Relaxed point defects in CaCu3Co4O12 (Im-3)

Each is one defect in a periodic cell, named by the atoms that it adds and removes. Nearby atoms may have rearranged, and its site needn't be the most stable one. Unless it was free, the lattice is the bulk crystal's, which may come from another functional.

One O vacancy (Ca4Co16Cu12O47, net moment 7.9 μB), relaxed in r2SCAN:
79
Lattice="7.0618 0 7.0618 7.0618 0 -7.0618 -7.0618 7.0619 0" pbc="T T T"
O 3.559 2.287 -5.736
O 3.516 4.795 -5.705
Co 5.325 1.761 -5.322
Co 1.754 5.302 -5.282
O 7.079 1.235 -4.884
O -0.007 5.807 -4.873
O 5.686 3.541 -4.805
O 1.394 3.538 -4.706
O 2.307 1.34 -3.626
Ca 3.56 3.54 -3.565
O 4.779 1.371 -3.546
Cu -0.016 3.539 -3.496
O 2.288 5.707 -3.52
O 4.792 5.709 -3.543
Cu -0.009 7.057 -3.514
Cu 3.548 7.06 -3.486
O 5.711 3.529 -2.294
O 7.053 1.258 -2.171
O -0.004 5.824 -2.153
O 1.264 3.505 -2.145
Co 1.768 1.751 -1.847
Co 5.285 1.769 -1.774
Co 5.292 5.288 -1.779
Co 8.831 1.776 -1.742
Co -1.785 5.323 -1.742
Co 1.777 5.318 -1.749
O 3.533 4.76 -1.385
O 4.851 0.015 -1.254
O 3.478 2.271 -1.343
O 4.883 7.053 -1.255
O 2.118 0.031 -1.232
O 9.235 0.003 -1.229
Cu 3.501 0.016 0
Ca 7.052 0.02 0
Cu 10.598 0.003 0
O -1.057 2.073 0
O 5.793 2.179 0
O 8.302 2.205 0
Cu -3.535 3.547 0
Cu 3.522 3.538 0
Cu 7.043 3.533 0
Cu 0.029 3.564 0
O -1.291 4.943 0
O 1.307 4.884 0
O 5.787 4.871 0
O 8.3 4.875 0
Ca 7 6.946 0
O 2.118 0.031 1.232
O 9.235 0.003 1.229
O 4.851 0.015 1.254
O 3.478 2.271 1.343
O 4.883 7.053 1.255
O 3.533 4.76 1.385
Co 8.831 1.776 1.742
Co -1.785 5.323 1.742
Co 1.777 5.318 1.749
Co 1.768 1.751 1.847
Co 5.285 1.769 1.774
Co 5.292 5.288 1.779
O 1.264 3.505 2.145
O 7.053 1.258 2.171
O -0.004 5.824 2.153
O 5.711 3.529 2.294
O 4.779 1.371 3.546
Cu -0.016 3.539 3.496
O 2.288 5.707 3.52
O 4.792 5.709 3.543
Cu -0.009 7.057 3.514
Cu 3.548 7.06 3.486
O 2.307 1.34 3.626
Ca 3.56 3.54 3.565
O 1.394 3.538 4.706
O 5.686 3.541 4.805
O 7.079 1.235 4.884
O -0.007 5.807 4.873
Co 5.325 1.761 5.322
Co 1.754 5.302 5.282
O 3.559 2.287 5.736
O 3.516 4.795 5.705
